Relaxed structures: P63/mmc Lu(0001) on Pmmn Ag3Sn(100)

6 cells of Lu(0001) on 2 of Ag3Sn(100), with [1-100] along [010]; the film is strained by −0.7% and −1.6% in the plane and +0.8% along its normal. The learned potential PET-MAD placed the film on the substrate, for up to three pairs of terminations. DFT then relaxed up to 6 Å on each side of the interface, with the rest of the substrate held and the rest of the film rigid, and the same atoms of each slab alone.

The interface (Ag30Lu30Sn10), relaxed in r2SCAN+rVV10:
70
Lattice="0 6.0215 0 -10.3303 0 0 0 0 38.4" pbc="T T F"
Sn -9.432 0.003 7.611
Sn -4.267 0.003 7.611
Ag -6.883 1.488 7.867
Ag -1.718 1.488 7.867
Ag -9.427 3.01 7.853
Ag -4.262 3.01 7.853
Ag -6.883 4.535 7.868
Ag -1.718 4.535 7.868
Ag -6.019 0.001 10.216
Ag -0.854 0.001 10.216
Ag -8.62 1.463 10.209
Ag -3.455 1.463 10.209
Sn -6.057 3.013 10.228
Sn -0.892 3.013 10.228
Ag -8.623 4.561 10.209
Ag -3.458 4.561 10.209
Sn -9.462 0 12.617
Sn -4.296 0 12.617
Ag -6.906 1.506 12.617
Ag -1.74 1.506 12.617
Ag -9.436 3.011 12.617
Ag -4.271 3.011 12.617
Ag -6.906 4.516 12.617
Ag -1.74 4.516 12.617
Ag -6.045 0.124 15.005
Ag -8.681 1.47 15.038
Sn -6.023 3.032 14.994
Sn -0.856 2.979 14.982
Ag -3.525 4.556 15.028
Ag -0.877 5.889 15.008
Ag -3.354 1.524 15.127
Ag -8.519 4.499 15.112
Ag -2.147 3.804 17.434
Sn -3.842 0.044 17.531
Ag -1.228 1.103 17.509
Ag -7.308 2.204 17.473
Ag -6.393 4.917 17.508
Sn -9.01 5.971 17.519
Ag -4.615 2.757 17.592
Ag -9.78 3.262 17.565
Lu -0.891 4.726 19.837
Lu -6.03 1.29 19.879
Lu -9.548 1.573 20.047
Lu -2.67 1.652 19.985
Lu -7.844 4.372 19.979
Lu -4.396 4.445 20.061
Lu -7.778 2.499 22.74
Lu -0.924 2.605 22.725
Lu -9.526 5.546 22.727
Lu -6.101 5.519 22.73
Lu -2.636 5.579 22.714
Lu -4.388 2.508 22.753
Lu -9.528 1.516 25.451
Lu -6.084 1.516 25.451
Lu -2.641 1.516 25.451
Lu -7.806 4.527 25.451
Lu -4.363 4.527 25.451
Lu -0.919 4.527 25.451
Lu -7.81 2.531 28.186
Lu -4.367 2.531 28.186
Lu -0.923 2.531 28.186
Lu -9.532 5.542 28.186
Lu -6.088 5.542 28.186
Lu -2.645 5.542 28.186
Lu -9.533 1.502 30.837
Lu -6.089 1.502 30.837
Lu -2.646 1.502 30.837
Lu -7.811 4.513 30.837
Lu -4.367 4.513 30.837
Lu -0.924 4.513 30.837

The strained slab of P63/mmc Lu(0001) alone (Lu30), relaxed in r2SCAN+rVV10:
30
Lattice="0 6.0215 0 -10.3303 0 0 0 0 24" pbc="T T F"
Lu -9.473 1.481 6.496
Lu -6.03 1.481 6.496
Lu -2.587 1.481 6.496
Lu -7.752 4.492 6.496
Lu -4.308 4.492 6.496
Lu -0.865 4.492 6.496
Lu -7.752 2.513 9.233
Lu -4.309 2.513 9.233
Lu -0.865 2.513 9.233
Lu -9.474 5.524 9.233
Lu -6.03 5.524 9.233
Lu -2.587 5.524 9.233
Lu -9.472 1.501 12
Lu -6.029 1.501 12
Lu -2.585 1.501 12
Lu -7.751 4.511 12
Lu -4.307 4.511 12
Lu -0.864 4.511 12
Lu -7.755 2.516 14.735
Lu -4.311 2.516 14.735
Lu -0.868 2.516 14.735
Lu -9.476 5.527 14.735
Lu -6.033 5.527 14.735
Lu -2.589 5.527 14.735
Lu -9.477 1.487 17.386
Lu -6.034 1.487 17.386
Lu -2.59 1.487 17.386
Lu -7.755 4.497 17.386
Lu -4.312 4.497 17.386
Lu -0.868 4.497 17.386
